Relaxed surfaces of SrCu2Sb2 (P4/nmm)

Miller indices refer to the conventional cell with roughly a = 4.6 Å, c = 10.8 Å. A slab's termination, or an adsorbate's site, needn't be the most stable one. Unless it was free, the lattice is the bulk crystal's, which may come from another functional.

A (112) slab with O added as an adsorbate (16 Cu, 1 O, 16 Sb and 8 Sr atoms), relaxed in RPBE with the first 20 atoms held:
41
Lattice="6.5644 0 0 0 12.8522 0 0 0 25.2296" pbc="T T F"
Sb 0 11.433 6.395
Cu 0 4.823 6.866
Sb 1.741 2.905 6.955
Sb 4.823 2.905 6.955
Sr 3.282 12.443 7.108
Sr 3.282 6.285 7.344
Sb 0 7.26 7.542
Cu 1.327 9.541 7.62
Cu 5.238 9.541 7.62
Cu 0 0.845 7.733
Cu 3.282 3.516 9.204
Sb 3.282 9.802 9.323
Cu 1.416 7.816 9.822
Cu 5.148 7.816 9.822
Sb 1.641 1.428 9.904
Sb 4.924 1.428 9.904
Sr 0 4.726 10.069
Sr 0 11.057 10.055
Sb 3.282 5.828 10.595
Cu 3.282 12.152 10.585
Cu 0 1.782 12.1
Sb 0 8.204 12.13
Sr 3.282 9.293 12.591
Sr 3.282 3.02 12.812
Cu 1.666 6.139 12.801
Cu 4.898 6.139 12.801
Sb 1.653 12.568 12.88
Sb 4.912 12.568 12.879
Sb 0 4.059 13.351
Cu 0 10.467 13.547
Sb 3.282 6.788 14.856
Cu 3.282 0.357 15.039
Cu 1.802 4.687 15.276
Cu 4.762 4.686 15.276
Sr 0 7.369 15.62
Cu 3.282 9.162 15.745
Sb 1.588 11.146 15.722
Sb 4.977 11.146 15.721
Sb 3.281 2.68 16.25
O 0 5.166 16.419
Sr 0 2.961 16.992

A (112) slab with O added as an adsorbate (16 Cu, 1 O, 16 Sb and 8 Sr atoms), relaxed in RPBE with the first 20 atoms held:
41
Lattice="6.5644 0 0 0 12.8522 0 0 0 25.2296" pbc="T T F"
Sb 0 11.433 6.395
Cu 0 4.823 6.866
Sb 1.741 2.905 6.955
Sb 4.823 2.905 6.955
Sr 3.282 12.443 7.108
Sr 3.282 6.285 7.344
Sb 0 7.26 7.542
Cu 1.327 9.541 7.62
Cu 5.238 9.541 7.62
Cu 0 0.845 7.733
Cu 3.282 3.516 9.204
Sb 3.282 9.802 9.323
Cu 1.416 7.816 9.822
Cu 5.148 7.816 9.822
Sb 1.641 1.428 9.904
Sb 4.924 1.428 9.904
Sr 0 4.726 10.069
Sr 0 11.057 10.055
Sb 3.282 5.828 10.595
Cu 3.282 12.152 10.585
Cu 6.539 1.792 12.133
Sb 6.562 8.152 12.159
Sr 3.278 9.255 12.674
Sb 1.612 12.549 12.794
Sb 4.935 12.495 12.769
Cu 1.87 6.179 12.87
Cu 4.686 6.177 12.894
Sr 3.283 2.908 13.024
Sb 6.563 4.184 13.321
Cu 0.03 10.469 13.565
Cu 3.168 12.815 14.983
O 3.806 1.856 15.238
Sb 3.227 6.641 15.216
Cu 1.51 4.66 15.329
Cu 5.097 4.829 15.339
Sr 6.548 7.816 15.428
Sr 6.169 1.516 15.542
Sb 5.002 10.983 15.809
Sb 1.504 10.998 15.899
Cu 3.253 9.075 15.958
Sb 3.354 3.386 16.631

A (112) slab with O added as an adsorbate (16 Cu, 1 O, 16 Sb and 8 Sr atoms), relaxed in RPBE with the first 20 atoms held:
41
Lattice="6.5644 0 0 0 12.8522 0 0 0 25.2296" pbc="T T F"
Sb 0 11.433 6.395
Cu 0 4.823 6.866
Sb 1.741 2.905 6.955
Sb 4.823 2.905 6.955
Sr 3.282 12.443 7.108
Sr 3.282 6.285 7.344
Sb 0 7.26 7.542
Cu 1.327 9.541 7.62
Cu 5.238 9.541 7.62
Cu 0 0.845 7.733
Cu 3.282 3.516 9.204
Sb 3.282 9.802 9.323
Cu 1.416 7.816 9.822
Cu 5.148 7.816 9.822
Sb 1.641 1.428 9.904
Sb 4.924 1.428 9.904
Sr 0 4.726 10.069
Sr 0 11.057 10.055
Sb 3.282 5.828 10.595
Cu 3.282 12.152 10.585
Cu 0.04 1.794 12.117
Sb 0.005 8.142 12.161
Sr 3.284 2.916 12.643
Sr 3.277 9.215 12.666
Sb 4.917 12.533 12.799
Cu 1.845 6.137 12.894
Cu 4.756 6.143 12.85
Sb 1.603 12.493 12.911
Sb 0.01 4.14 13.378
Cu 6.492 10.431 13.589
Cu 3.353 0.416 14.877
Cu 1.967 4.414 15.08
Cu 4.626 4.369 15.095
Sb 3.361 6.653 15.088
Sr 0.062 7.543 15.545
Sr 6.523 1.6 15.61
Sb 4.647 11.029 15.666
Sb 1.018 10.987 16.005
Cu 3.095 9.006 16.084
Sb 3.256 2.543 16.371
O 1.246 9.157 16.851

A (112) slab (16 Cu, 16 Sb and 8 Sr atoms), relaxed in RPBE with the first 20 atoms held:
40
Lattice="6.5644 0 0 0 12.8522 0 0 0 25.2296" pbc="T T F"
Sb 0 11.433 6.395
Cu 0 4.823 6.866
Sb 1.741 2.905 6.955
Sb 4.823 2.905 6.955
Sr 3.282 12.443 7.108
Sr 3.282 6.285 7.344
Sb 0 7.26 7.542
Cu 1.327 9.541 7.62
Cu 5.238 9.541 7.62
Cu 0 0.845 7.733
Cu 3.282 3.516 9.204
Sb 3.282 9.802 9.323
Cu 1.416 7.816 9.822
Cu 5.148 7.816 9.822
Sb 1.641 1.428 9.904
Sb 4.924 1.428 9.904
Sr 0 4.726 10.069
Sr 0 11.057 10.055
Sb 3.282 5.828 10.595
Cu 3.282 12.152 10.585
Sb 0 8.135 12.14
Cu 0 1.819 12.15
Sr 3.282 2.916 12.675
Sr 3.282 9.241 12.661
Sb 1.635 12.538 12.827
Sb 4.929 12.538 12.828
Cu 1.874 6.153 12.909
Cu 4.691 6.154 12.908
Sb 0 4.171 13.41
Cu 0 10.453 13.525
Cu 3.281 0.266 14.996
Cu 1.954 4.425 15.115
Cu 4.61 4.425 15.113
Sb 3.283 6.705 15.203
Sr 0 7.676 15.388
Sr 0.001 1.528 15.632
Sb 1.53 11.065 15.776
Sb 5.032 11.065 15.775
Cu 3.281 9.152 15.872
Sb 3.283 2.533 16.342
